Relaxed crystal structures

AgAuS (P21/m), relaxed in r2SCAN+rVV10:
{"group": "P2_1/m", "cell": {"a": 4.086, "b": 5.931, "c": 5.744, "beta": 70.55}, "sites": [["Ag", "2a", 0, 0, 0], ["Au", "2c", 0, 0, 0.5], ["S", "2e", 0.3313, 0.25, 0.1965]]}

NaLiS (P4/nmm), relaxed in r2SCAN+rVV10:
{"group": "P4/nmm", "origin": 2, "cell": {"a": 4.3, "c": 6.106}, "sites": [["Li", "2a", 0.75, 0.25, 0], ["Na", "2b", 0.75, 0.25, 0.5], ["S", "2c", 0.25, 0.25, 0.2176]]}

LiInS (P4/nmm), relaxed in r2SCAN+rVV10:
{"group": "P4/nmm", "origin": 2, "cell": {"a": 3.804, "c": 8.568}, "sites": [["Li", "2a", 0.75, 0.25, 0], ["In", "2c", 0.25, 0.25, 0.6575], ["S", "2c", 0.25, 0.25, 0.1722]]}

LiCuS (F-43m), relaxed in r2SCAN+rVV10:
{"group": "F-43m", "cell": {"a": 5.508}, "sites": [["S", "4a", 0, 0, 0], ["Cu", "4c", 0.25, 0.25, 0.25], ["Li", "4d", 0.75, 0.75, 0.75]]}

NaLiS (P63/mmc), relaxed in r2SCAN+rVV10:
{"group": "P6_3/mmc", "cell": {"a": 4.096, "c": 7.155}, "sites": [["Na", "2a", 0, 0, 0], ["S", "2c", "1/3", "2/3", 0.25], ["Li", "2d", "1/3", "2/3", 0.75]]}

NaLiS (P-62m), relaxed in r2SCAN+rVV10:
{"group": "P-62m", "cell": {"a": 6.609, "c": 4.037}, "sites": [["Na", "3g", 0.576, 0, 0.5], ["Li", "3f", 0.2572, 0, 0], ["S", "2c", "1/3", "2/3", 0], ["S", "1b", 0, 0, 0.5]]}
